Relaxed structures from a DFT study of SiH3(NMe2) adsorbed on hydroxylated rutile SnO2(110), with 4.7 terminal OH and 4.7 bridging OH per nm²

They can include metastable forms and reference structures, such as a clean host or a free molecule. Learned potentials proposed many of the starting structures, and made any amorphous part.

A slab (C2H33NO108SiSn48), relaxed in r2SCAN+rVV10 with the first 90 atoms held:
193
Lattice="11.7086 0 0 4.0184 10.9974 0 0 0 36" pbc="T T F"
H 0.828 0.143 5.003
H 3.453 1.976 5.006
H 6.062 3.806 5
H 8.692 5.643 5.003
H 11.317 7.475 5.007
H 13.927 9.304 5.001
O 2.922 1.295 5.444
O 5.537 3.125 5.444
O 8.164 4.962 5.444
O 10.786 6.794 5.445
O 13.402 8.622 5.445
O 4.319 10.459 5.444
H 6.565 1.755 5.693
H 9.187 3.588 5.692
H 11.807 5.422 5.694
H 2.718 7.256 5.695
H 5.341 9.089 5.694
H 7.963 10.921 5.693
O 7.095 1.01 6.107
O 9.716 2.843 6.107
O 12.337 4.676 6.109
O 3.249 6.51 6.108
O 5.871 8.343 6.108
O 8.492 10.176 6.108
O 9.669 0.12 7.24
O 12.29 1.953 7.241
O 3.202 3.786 7.242
O 5.824 5.619 7.24
O 8.445 7.452 7.241
O 11.066 9.284 7.242
Sn 2.659 1.777 7.392
Sn 5.279 3.61 7.392
Sn 7.901 5.443 7.391
Sn 10.522 7.275 7.392
Sn 13.143 9.109 7.392
Sn 4.056 10.942 7.392
Sn 8.5 1.793 7.465
Sn 11.122 3.626 7.466
Sn 2.034 5.459 7.466
Sn 4.655 7.292 7.465
Sn 7.277 9.125 7.465
Sn 9.898 10.958 7.466
O 4.719 1.633 7.638
O 7.339 3.466 7.635
O 9.961 5.299 7.638
O 12.582 7.132 7.638
O 3.494 8.965 7.635
O 6.116 10.798 7.637
O 7.262 0.776 8.745
O 9.883 2.609 8.745
O 12.504 4.442 8.746
O 3.417 6.274 8.745
O 6.038 8.107 8.745
O 8.659 9.94 8.746
O 11.658 0.071 9.449
O 2.571 1.904 9.449
O 5.192 3.738 9.449
O 7.813 5.571 9.449
O 10.434 7.403 9.45
O 13.056 9.236 9.45
Sn 1.314 0.911 10.747
O 5.114 1.058 10.712
Sn 3.936 2.744 10.747
O 7.735 2.891 10.712
Sn 6.556 4.577 10.747
O 10.356 4.724 10.713
Sn 9.178 6.41 10.747
O 12.977 6.557 10.713
Sn 11.799 8.243 10.747
O 3.89 8.39 10.713
Sn 14.42 10.076 10.748
O 6.511 10.223 10.714
Sn 7.173 0.904 10.802
Sn 9.794 2.737 10.802
Sn 12.415 4.57 10.802
Sn 3.328 6.403 10.802
Sn 5.949 8.236 10.802
Sn 8.57 10.069 10.803
O 9.226 0.759 10.857
O 11.847 2.592 10.857
O 2.76 4.425 10.857
O 5.381 6.258 10.858
O 8.002 8.091 10.858
O 10.623 9.924 10.857
O 2.657 1.782 12.054
O 5.278 3.615 12.054
O 7.899 5.448 12.054
O 10.52 7.28 12.055
O 13.141 9.114 12.055
O 4.054 10.947 12.054
O 7.121 0.968 12.848
O 9.744 2.808 12.845
O 12.366 4.64 12.847
O 3.28 6.474 12.846
O 5.905 8.306 12.85
O 8.523 10.136 12.853
O 9.643 0.165 14.049
O 12.262 1.997 14.046
O 3.176 3.83 14.046
Sn 11.697 0.019 14.1
Sn 2.61 1.849 14.099
Sn 8.463 1.844 14.146
Sn 5.228 3.684 14.102
Sn 7.849 5.516 14.1
O 5.795 5.663 14.051
Sn 10.472 7.349 14.099
O 8.418 7.494 14.053
Sn 13.094 9.183 14.098
O 11.04 9.328 14.053
Sn 5.842 0.009 14.167
O 4.669 1.699 14.187
O 7.286 3.531 14.186
Sn 11.087 3.677 14.152
O 9.909 5.362 14.188
Sn 13.71 5.512 14.151
O 12.531 7.196 14.188
Sn 4.623 7.347 14.152
O 3.444 9.031 14.184
Sn 7.246 9.178 14.165
O 6.063 10.861 14.187
O 9.822 2.689 15.446
O 12.452 4.519 15.45
O 3.362 6.357 15.449
O 7.209 0.863 15.451
O 5.98 8.189 15.457
O 8.6 10.022 15.47
O 2.529 1.963 16.147
O 11.62 0.136 16.159
O 5.142 3.802 16.163
O 7.762 5.627 16.157
O 10.391 7.464 16.154
O 13.023 9.297 16.153
O 5.064 1.116 17.291
O 7.683 2.951 17.288
O 10.305 4.788 17.277
O 12.923 6.615 17.289
O 3.843 8.451 17.274
O 6.471 10.284 17.317
Sn 1.289 0.96 17.439
Sn 3.898 2.785 17.44
Sn 6.519 4.622 17.44
Sn 9.142 6.457 17.428
Sn 11.769 8.293 17.427
Sn 14.391 10.126 17.434
Sn 7.127 0.969 17.507
Sn 9.741 2.809 17.5
Sn 12.37 4.631 17.503
Sn 3.278 6.48 17.504
Sn 5.905 8.305 17.516
Sn 8.526 10.143 17.548
O 11.802 2.628 17.637
O 7.969 8.114 17.641
O 10.622 9.965 17.608
O 9.205 0.8 17.658
O 2.741 4.484 17.655
O 5.353 6.295 17.667
O 2.623 1.83 18.729
O 5.311 3.562 18.811
O 7.927 5.406 18.8
O 10.546 7.248 18.793
O 13.174 9.078 18.794
O 4.087 10.9 18.804
H 5.846 2.804 19.198
H 8.457 4.665 19.21
H 11.074 6.51 19.204
H 13.705 8.335 19.205
H 4.62 10.142 19.194
O 6.861 1.422 19.465
O 9.513 3.271 19.468
O 12.092 5.054 19.471
O 3.025 6.949 19.467
O 5.617 8.759 19.473
O 8.491 10.385 19.527
H 2.668 1.792 19.809
H 11.441 4.427 19.825
H 6.313 0.73 19.866
H 8.971 2.594 19.897
H 2.465 6.283 19.888
H 5.055 8.079 19.873
H 7.923 9.705 19.912
H 2.219 3.968 20.696
H 12.239 2.232 20.761
H 3.902 3.601 21.12
N 2.564 1.969 21.248
H 0.932 0.638 21.409
C 2.861 3.41 21.383
C 1.135 1.705 21.503
H 5.041 1.233 21.75
H 7.269 10.533 22.005
Si 3.66 0.942 22.182
H 2.674 3.762 22.404
H 0.838 2.043 22.502
H 3.513 1.313 23.618

A slab (C2H33NO108SiSn48), relaxed in r2SCAN+rVV10 with the first 90 atoms held:
193
Lattice="11.7086 0 0 4.0184 10.9974 0 0 0 36" pbc="T T F"
H 0.828 0.143 5.003
H 3.453 1.976 5.006
H 6.062 3.806 5
H 8.692 5.643 5.003
H 11.317 7.475 5.007
H 13.927 9.304 5.001
O 2.922 1.295 5.444
O 5.537 3.125 5.444
O 8.164 4.962 5.444
O 10.786 6.794 5.445
O 13.402 8.622 5.445
O 4.319 10.459 5.444
H 6.565 1.755 5.693
H 9.187 3.588 5.692
H 11.807 5.422 5.694
H 2.718 7.256 5.695
H 5.341 9.089 5.694
H 7.963 10.921 5.693
O 7.095 1.01 6.107
O 9.716 2.843 6.107
O 12.337 4.676 6.109
O 3.249 6.51 6.108
O 5.871 8.343 6.108
O 8.492 10.176 6.108
O 9.669 0.12 7.24
O 12.29 1.953 7.241
O 3.202 3.786 7.242
O 5.824 5.619 7.24
O 8.445 7.452 7.241
O 11.066 9.284 7.242
Sn 2.659 1.777 7.392
Sn 5.279 3.61 7.392
Sn 7.901 5.443 7.391
Sn 10.522 7.275 7.392
Sn 13.143 9.109 7.392
Sn 4.056 10.942 7.392
Sn 8.5 1.793 7.465
Sn 11.122 3.626 7.466
Sn 2.034 5.459 7.466
Sn 4.655 7.292 7.465
Sn 7.277 9.125 7.465
Sn 9.898 10.958 7.466
O 4.719 1.633 7.638
O 7.339 3.466 7.635
O 9.961 5.299 7.638
O 12.582 7.132 7.638
O 3.494 8.965 7.635
O 6.116 10.798 7.637
O 7.262 0.776 8.745
O 9.883 2.609 8.745
O 12.504 4.442 8.746
O 3.417 6.274 8.745
O 6.038 8.107 8.745
O 8.659 9.94 8.746
O 11.658 0.071 9.449
O 2.571 1.904 9.449
O 5.192 3.738 9.449
O 7.813 5.571 9.449
O 10.434 7.403 9.45
O 13.056 9.236 9.45
Sn 1.314 0.911 10.747
O 5.114 1.058 10.712
Sn 3.936 2.744 10.747
O 7.735 2.891 10.712
Sn 6.556 4.577 10.747
O 10.356 4.724 10.713
Sn 9.178 6.41 10.747
O 12.977 6.557 10.713
Sn 11.799 8.243 10.747
O 3.89 8.39 10.713
Sn 14.42 10.076 10.748
O 6.511 10.223 10.714
Sn 7.173 0.904 10.802
Sn 9.794 2.737 10.802
Sn 12.415 4.57 10.802
Sn 3.328 6.403 10.802
Sn 5.949 8.236 10.802
Sn 8.57 10.069 10.803
O 9.226 0.759 10.857
O 11.847 2.592 10.857
O 2.76 4.425 10.857
O 5.381 6.258 10.858
O 8.002 8.091 10.858
O 10.623 9.924 10.857
O 2.657 1.782 12.054
O 5.278 3.615 12.054
O 7.899 5.448 12.054
O 10.52 7.28 12.055
O 13.141 9.114 12.055
O 4.054 10.947 12.054
O 9.742 2.801 12.847
O 12.366 4.64 12.844
O 3.278 6.473 12.846
O 5.903 8.307 12.846
O 7.126 0.971 12.852
O 8.527 10.138 12.851
O 3.176 3.831 14.048
O 5.797 5.662 14.049
Sn 11.698 0.018 14.097
O 9.643 0.164 14.053
Sn 2.61 1.852 14.101
O 12.265 1.998 14.05
Sn 5.231 3.681 14.102
Sn 11.084 3.678 14.146
Sn 7.849 5.516 14.102
Sn 4.623 7.345 14.148
Sn 10.47 7.349 14.099
O 8.416 7.496 14.053
Sn 13.093 9.182 14.098
O 11.039 9.327 14.053
Sn 5.848 0.013 14.165
O 4.667 1.697 14.188
Sn 8.463 1.842 14.165
O 7.289 3.531 14.188
O 9.906 5.364 14.185
Sn 13.708 5.51 14.151
O 12.53 7.195 14.185
O 3.443 9.029 14.185
Sn 7.245 9.181 14.155
O 6.067 10.864 14.181
O 9.825 2.701 15.449
O 12.443 4.522 15.444
O 3.366 6.351 15.448
O 5.983 8.188 15.446
O 7.199 0.861 15.47
O 8.602 10.028 15.462
O 11.629 0.132 16.148
O 2.539 1.967 16.161
O 5.154 3.79 16.156
O 7.763 5.629 16.164
O 10.382 7.461 16.155
O 13.009 9.295 16.151
O 5.08 1.123 17.345
O 7.678 2.947 17.316
O 10.302 4.784 17.284
O 12.924 6.62 17.266
O 3.837 8.45 17.279
O 6.462 10.285 17.264
Sn 1.285 0.962 17.43
Sn 6.516 4.621 17.448
Sn 9.139 6.456 17.438
Sn 11.763 8.288 17.426
Sn 14.392 10.124 17.42
Sn 7.135 0.972 17.548
Sn 3.908 2.795 17.45
Sn 9.749 2.802 17.505
Sn 12.361 4.643 17.498
Sn 3.282 6.466 17.499
Sn 5.899 8.314 17.5
Sn 8.524 10.139 17.523
O 9.232 0.8 17.582
O 2.713 4.463 17.637
O 11.829 2.634 17.651
O 5.361 6.318 17.654
O 7.973 8.126 17.657
O 10.59 9.945 17.65
O 5.239 3.672 18.748
O 2.685 1.734 18.808
O 7.932 5.399 18.814
O 10.549 7.238 18.797
O 13.167 9.083 18.79
O 4.083 10.912 18.79
H 3.213 0.972 19.198
H 8.463 4.643 19.201
H 11.079 6.493 19.204
H 13.696 8.339 19.196
H 4.613 10.169 19.203
O 7.166 1.172 19.535
O 9.501 3.24 19.467
O 12.122 5.115 19.461
O 2.99 6.907 19.456
O 5.651 8.788 19.461
O 8.196 10.558 19.476
H 5.184 3.743 19.815
H 2.363 6.263 19.82
H 7.597 9.885 19.835
H 6.877 0.345 19.936
H 8.971 2.526 19.854
H 11.59 4.432 19.894
H 5.125 8.105 19.898
H 5.026 1.628 20.961
H 7.089 2.87 21.067
H 3.491 2.435 21.327
N 5.181 3.7 21.301
H 7.077 4.625 21.366
C 4.551 2.393 21.579
C 6.618 3.673 21.637
H 2.917 4.989 21.572
H 5.01 6.3 21.564
Si 4.326 5.068 22.01
H 4.658 2.115 22.634
H 6.775 3.492 22.707
H 4.39 4.974 23.494

A slab (C2H33NO108SiSn48), relaxed in r2SCAN+rVV10 with the first 90 atoms held:
193
Lattice="11.7086 0 0 4.0184 10.9974 0 0 0 36" pbc="T T F"
H 0.828 0.143 5.003
H 3.453 1.976 5.006
H 6.062 3.806 5
H 8.692 5.643 5.003
H 11.317 7.475 5.007
H 13.927 9.304 5.001
O 2.922 1.295 5.444
O 5.537 3.125 5.444
O 8.164 4.962 5.444
O 10.786 6.794 5.445
O 13.402 8.622 5.445
O 4.319 10.459 5.444
H 6.565 1.755 5.693
H 9.187 3.588 5.692
H 11.807 5.422 5.694
H 2.718 7.256 5.695
H 5.341 9.089 5.694
H 7.963 10.921 5.693
O 7.095 1.01 6.107
O 9.716 2.843 6.107
O 12.337 4.676 6.109
O 3.249 6.51 6.108
O 5.871 8.343 6.108
O 8.492 10.176 6.108
O 9.669 0.12 7.24
O 12.29 1.953 7.241
O 3.202 3.786 7.242
O 5.824 5.619 7.24
O 8.445 7.452 7.241
O 11.066 9.284 7.242
Sn 2.659 1.777 7.392
Sn 5.279 3.61 7.392
Sn 7.901 5.443 7.391
Sn 10.522 7.275 7.392
Sn 13.143 9.109 7.392
Sn 4.056 10.942 7.392
Sn 8.5 1.793 7.465
Sn 11.122 3.626 7.466
Sn 2.034 5.459 7.466
Sn 4.655 7.292 7.465
Sn 7.277 9.125 7.465
Sn 9.898 10.958 7.466
O 4.719 1.633 7.638
O 7.339 3.466 7.635
O 9.961 5.299 7.638
O 12.582 7.132 7.638
O 3.494 8.965 7.635
O 6.116 10.798 7.637
O 7.262 0.776 8.745
O 9.883 2.609 8.745
O 12.504 4.442 8.746
O 3.417 6.274 8.745
O 6.038 8.107 8.745
O 8.659 9.94 8.746
O 11.658 0.071 9.449
O 2.571 1.904 9.449
O 5.192 3.738 9.449
O 7.813 5.571 9.449
O 10.434 7.403 9.45
O 13.056 9.236 9.45
Sn 1.314 0.911 10.747
O 5.114 1.058 10.712
Sn 3.936 2.744 10.747
O 7.735 2.891 10.712
Sn 6.556 4.577 10.747
O 10.356 4.724 10.713
Sn 9.178 6.41 10.747
O 12.977 6.557 10.713
Sn 11.799 8.243 10.747
O 3.89 8.39 10.713
Sn 14.42 10.076 10.748
O 6.511 10.223 10.714
Sn 7.173 0.904 10.802
Sn 9.794 2.737 10.802
Sn 12.415 4.57 10.802
Sn 3.328 6.403 10.802
Sn 5.949 8.236 10.802
Sn 8.57 10.069 10.803
O 9.226 0.759 10.857
O 11.847 2.592 10.857
O 2.76 4.425 10.857
O 5.381 6.258 10.858
O 8.002 8.091 10.858
O 10.623 9.924 10.857
O 2.657 1.782 12.054
O 5.278 3.615 12.054
O 7.899 5.448 12.054
O 10.52 7.28 12.055
O 13.141 9.114 12.055
O 4.054 10.947 12.054
O 7.122 0.977 12.847
O 9.742 2.81 12.847
O 12.366 4.643 12.847
O 3.278 6.476 12.849
O 8.518 10.139 12.848
O 5.899 8.307 12.85
O 9.641 0.166 14.041
O 12.261 1.997 14.042
O 3.176 3.832 14.043
O 5.797 5.663 14.043
O 8.417 7.496 14.046
O 11.041 9.33 14.044
Sn 11.694 0.019 14.102
Sn 2.606 1.853 14.099
Sn 5.228 3.686 14.099
Sn 11.086 3.679 14.15
Sn 7.849 5.519 14.099
Sn 10.47 7.352 14.099
Sn 13.093 9.185 14.101
Sn 5.845 0.013 14.151
O 4.666 1.699 14.191
Sn 8.466 1.846 14.154
O 7.287 3.531 14.191
O 9.908 5.365 14.192
Sn 13.71 5.514 14.157
O 12.53 7.198 14.19
Sn 4.622 7.344 14.157
O 3.443 9.03 14.193
Sn 7.239 9.177 14.161
O 6.062 10.864 14.188
O 12.452 4.513 15.447
O 8.615 10.012 15.448
O 7.212 0.849 15.451
O 9.831 2.685 15.452
O 3.367 6.353 15.458
O 5.984 8.176 15.46
O 11.599 0.146 16.159
O 2.514 1.985 16.152
O 5.139 3.817 16.156
O 7.759 5.643 16.157
O 10.382 7.479 16.154
O 13.009 9.314 16.159
O 12.918 6.617 17.242
O 6.462 10.291 17.217
O 5.065 1.124 17.259
O 7.683 2.954 17.267
O 10.306 4.787 17.272
O 3.842 8.45 17.297
Sn 1.282 0.958 17.433
Sn 3.9 2.793 17.431
Sn 6.52 4.628 17.436
Sn 9.145 6.461 17.432
Sn 11.765 8.294 17.432
Sn 14.388 10.125 17.448
Sn 7.122 0.976 17.507
Sn 9.745 2.808 17.508
Sn 12.366 4.641 17.499
Sn 3.273 6.477 17.519
Sn 5.902 8.315 17.524
Sn 8.516 10.144 17.503
O 9.199 0.801 17.669
O 11.821 2.635 17.664
O 2.732 4.465 17.653
O 5.353 6.303 17.695
O 7.982 8.131 17.651
O 10.594 9.967 17.665
O 2.689 1.741 18.789
O 5.307 3.57 18.794
O 7.936 5.401 18.794
O 10.549 7.245 18.793
O 13.167 9.07 18.797
O 4.091 10.907 18.798
H 3.227 0.989 19.191
H 5.838 2.819 19.199
H 8.473 4.649 19.194
H 11.078 6.501 19.206
H 13.69 8.31 19.203
H 4.629 10.165 19.217
O 5.729 8.9 19.439
O 8.223 10.62 19.447
O 6.86 1.46 19.458
O 9.475 3.29 19.459
O 12.128 5.133 19.453
O 2.904 6.896 19.463
H 13.973 6.241 19.79
H 7.595 9.976 19.815
H 6.338 0.777 19.902
H 8.936 2.609 19.888
H 11.626 4.446 19.913
H 5.6 8.189 20.119
H 6.407 5.42 20.813
H 4.652 5.617 20.775
H 8.245 7.296 21.096
C 5.547 5.781 21.378
N 5.699 7.211 21.652
H 3.645 7.58 21.815
Si 7.285 7.734 22.137
H 7.252 9.213 22.239
H 5.46 5.192 22.303
C 4.556 7.748 22.393
H 4.678 8.823 22.541
H 4.438 7.272 23.376
H 7.71 7.176 23.453

A slab (C2H33NO108SiSn48), relaxed in r2SCAN+rVV10 with the first 90 atoms held:
193
Lattice="11.7086 0 0 4.0184 10.9974 0 0 0 36" pbc="T T F"
H 0.828 0.143 5.003
H 3.453 1.976 5.006
H 6.062 3.806 5
H 8.692 5.643 5.003
H 11.317 7.475 5.007
H 13.927 9.304 5.001
O 2.922 1.295 5.444
O 5.537 3.125 5.444
O 8.164 4.962 5.444
O 10.786 6.794 5.445
O 13.402 8.622 5.445
O 4.319 10.459 5.444
H 6.565 1.755 5.693
H 9.187 3.588 5.692
H 11.807 5.422 5.694
H 2.718 7.256 5.695
H 5.341 9.089 5.694
H 7.963 10.921 5.693
O 7.095 1.01 6.107
O 9.716 2.843 6.107
O 12.337 4.676 6.109
O 3.249 6.51 6.108
O 5.871 8.343 6.108
O 8.492 10.176 6.108
O 9.669 0.12 7.24
O 12.29 1.953 7.241
O 3.202 3.786 7.242
O 5.824 5.619 7.24
O 8.445 7.452 7.241
O 11.066 9.284 7.242
Sn 2.659 1.777 7.392
Sn 5.279 3.61 7.392
Sn 7.901 5.443 7.391
Sn 10.522 7.275 7.392
Sn 13.143 9.109 7.392
Sn 4.056 10.942 7.392
Sn 8.5 1.793 7.465
Sn 11.122 3.626 7.466
Sn 2.034 5.459 7.466
Sn 4.655 7.292 7.465
Sn 7.277 9.125 7.465
Sn 9.898 10.958 7.466
O 4.719 1.633 7.638
O 7.339 3.466 7.635
O 9.961 5.299 7.638
O 12.582 7.132 7.638
O 3.494 8.965 7.635
O 6.116 10.798 7.637
O 7.262 0.776 8.745
O 9.883 2.609 8.745
O 12.504 4.442 8.746
O 3.417 6.274 8.745
O 6.038 8.107 8.745
O 8.659 9.94 8.746
O 11.658 0.071 9.449
O 2.571 1.904 9.449
O 5.192 3.738 9.449
O 7.813 5.571 9.449
O 10.434 7.403 9.45
O 13.056 9.236 9.45
Sn 1.314 0.911 10.747
O 5.114 1.058 10.712
Sn 3.936 2.744 10.747
O 7.735 2.891 10.712
Sn 6.556 4.577 10.747
O 10.356 4.724 10.713
Sn 9.178 6.41 10.747
O 12.977 6.557 10.713
Sn 11.799 8.243 10.747
O 3.89 8.39 10.713
Sn 14.42 10.076 10.748
O 6.511 10.223 10.714
Sn 7.173 0.904 10.802
Sn 9.794 2.737 10.802
Sn 12.415 4.57 10.802
Sn 3.328 6.403 10.802
Sn 5.949 8.236 10.802
Sn 8.57 10.069 10.803
O 9.226 0.759 10.857
O 11.847 2.592 10.857
O 2.76 4.425 10.857
O 5.381 6.258 10.858
O 8.002 8.091 10.858
O 10.623 9.924 10.857
O 2.657 1.782 12.054
O 5.278 3.615 12.054
O 7.899 5.448 12.054
O 10.52 7.28 12.055
O 13.141 9.114 12.055
O 4.054 10.947 12.054
O 7.123 0.976 12.849
O 9.743 2.809 12.848
O 12.365 4.642 12.848
O 3.277 6.475 12.848
O 5.899 8.308 12.848
O 8.521 10.141 12.849
O 9.641 0.165 14.045
O 12.262 1.998 14.044
O 3.174 3.831 14.043
O 5.797 5.664 14.044
O 8.418 7.497 14.044
O 11.039 9.33 14.046
Sn 11.694 0.02 14.1
Sn 2.607 1.853 14.099
Sn 5.228 3.686 14.099
Sn 7.85 5.519 14.098
Sn 10.47 7.352 14.101
Sn 13.092 9.185 14.101
Sn 5.845 0.014 14.157
O 4.666 1.699 14.189
Sn 8.465 1.846 14.157
O 7.287 3.533 14.19
Sn 11.086 3.679 14.154
O 9.908 5.365 14.19
Sn 13.708 5.512 14.154
O 12.529 7.198 14.191
Sn 4.621 7.345 14.154
O 3.442 9.031 14.19
Sn 7.241 9.178 14.154
O 6.063 10.864 14.19
O 7.209 0.853 15.456
O 9.832 2.685 15.453
O 12.451 4.518 15.453
O 3.364 6.351 15.452
O 5.985 8.183 15.453
O 8.607 10.016 15.452
O 11.605 0.146 16.157
O 2.518 1.98 16.155
O 5.138 3.813 16.152
O 7.764 5.647 16.155
O 10.383 7.477 16.158
O 13.006 9.309 16.157
O 5.061 1.122 17.266
O 7.686 2.954 17.263
O 10.306 4.787 17.272
O 12.925 6.619 17.269
O 3.838 8.453 17.27
O 6.459 10.284 17.265
Sn 1.281 0.959 17.434
Sn 3.901 2.794 17.434
Sn 6.525 4.627 17.427
Sn 9.145 6.46 17.438
Sn 11.765 8.294 17.436
Sn 14.386 10.127 17.438
Sn 7.12 0.98 17.518
Sn 9.745 2.808 17.51
Sn 12.366 4.642 17.51
Sn 3.277 6.476 17.509
Sn 5.899 8.308 17.51
Sn 8.52 10.141 17.508
O 9.199 0.802 17.664
O 11.821 2.634 17.663
O 2.733 4.468 17.66
O 5.354 6.3 17.662
O 7.976 8.132 17.66
O 10.598 9.966 17.657
O 2.681 1.747 18.79
O 5.305 3.591 18.778
O 7.927 5.408 18.795
O 10.551 7.243 18.797
O 13.171 9.076 18.796
O 4.084 10.909 18.796
H 3.215 1.015 19.219
H 5.807 2.852 19.232
H 8.457 4.66 19.204
H 11.081 6.5 19.21
H 13.702 8.33 19.207
H 4.615 10.165 19.211
O 6.865 1.463 19.465
O 9.48 3.289 19.46
O 12.114 5.117 19.464
O 3.009 6.95 19.461
O 5.642 8.79 19.46
O 8.271 10.622 19.453
H 6.308 0.805 19.907
H 8.945 2.609 19.895
H 11.573 4.442 19.898
H 2.446 6.284 19.884
H 5.115 8.11 19.903
H 7.743 9.947 19.903
H 3.613 4.431 20.603
H 2.414 3.212 21.047
H 5.913 4.176 21.271
C 3.312 3.729 21.387
N 4.39 2.776 21.618
H 2.806 0.709 21.711
C 5.624 3.435 22.024
H 6.432 2.706 22.111
H 5.175 0.379 22.259
H 3.063 4.312 22.288
Si 4.001 1.279 22.382
H 5.526 3.962 22.985
H 3.682 1.407 23.837
